Relaxed structures: LiScSeTe

In LiScSeTe, every Sc atom was replaced by Y or Lu. Each began in the structure of LiScSeTe, and the atoms and the lattice relaxed within its symmetry.

LiScSeTe (P3m1), relaxed in PBEsol (VASP):
{"group": "P3m1", "cell": {"a": 4.027, "c": 7.076}, "sites": [["Li", "1a", 0, 0, 0.9986], ["Sc", "1b", "1/3", "2/3", 0.4605], ["Se", "1a", 0, 0, 0.6465], ["Te", "1c", "2/3", "1/3", 0.2051]]}

LiScSeTe (P3m1), relaxed in WC (Quantum ESPRESSO):
{"group": "P3m1", "cell": {"a": 4.03, "c": 7.097}, "sites": [["Li", "1a", 0, 0, 0.9975], ["Sc", "1b", "1/3", "2/3", 0.4609], ["Se", "1a", 0, 0, 0.6462], ["Te", "1c", "2/3", "1/3", 0.2061]]}

LiYSeTe (P3m1), relaxed in r2SCAN (VASP):
{"group": "P3m1", "cell": {"a": 4.289, "c": 7.121}, "sites": [["Li", "1a", 0, 0, 0.0065], ["Se", "1a", 0, 0, 0.6541], ["Te", "1c", "2/3", "1/3", 0.1897], ["Y", "1b", "1/3", "2/3", 0.4603]]}

LiYSeTe (P3m1), relaxed in PBEsol (VASP):
{"group": "P3m1", "cell": {"a": 4.234, "c": 7.078}, "sites": [["Li", "1a", 0, 0, 0.0077], ["Se", "1a", 0, 0, 0.654], ["Te", "1c", "2/3", "1/3", 0.1895], ["Y", "1b", "1/3", "2/3", 0.4595]]}

LiYSeTe (P3m1), relaxed in WC (Quantum ESPRESSO):
{"group": "P3m1", "cell": {"a": 4.238, "c": 7.095}, "sites": [["Li", "1a", 0, 0, 0.0072], ["Se", "1a", 0, 0, 0.6538], ["Te", "1c", "2/3", "1/3", 0.19], ["Y", "1b", "1/3", "2/3", 0.4597]]}

LiLuSeTe (P3m1), relaxed in PBEsol (VASP):
{"group": "P3m1", "cell": {"a": 4.156, "c": 7.09}, "sites": [["Li", "1a", 0, 0, 0.0045], ["Lu", "1b", "1/3", "2/3", 0.4594], ["Se", "1a", 0, 0, 0.652], ["Te", "1c", "2/3", "1/3", 0.1948]]}

LiYSeTe (P3m1), held on the lattice of LiScSeTe, relaxed in r2SCAN (VASP):
{"group": "P3m1", "cell": {"a": 4.085, "c": 7.088}, "sites": [["Li", "1a", 0, 0, 0.0047], ["Se", "1a", 0, 0, 0.6643], ["Te", "1c", "2/3", "1/3", 0.1828], ["Y", "1b", "1/3", "2/3", 0.4589]]}

LiYSeTe (P3m1), held on the lattice of LiScSeTe, relaxed in PBEsol (VASP):
{"group": "P3m1", "cell": {"a": 4.027, "c": 7.076}, "sites": [["Li", "1a", 0, 0, 0.005], ["Se", "1a", 0, 0, 0.6648], ["Te", "1c", "2/3", "1/3", 0.1829], ["Y", "1b", "1/3", "2/3", 0.458]]}
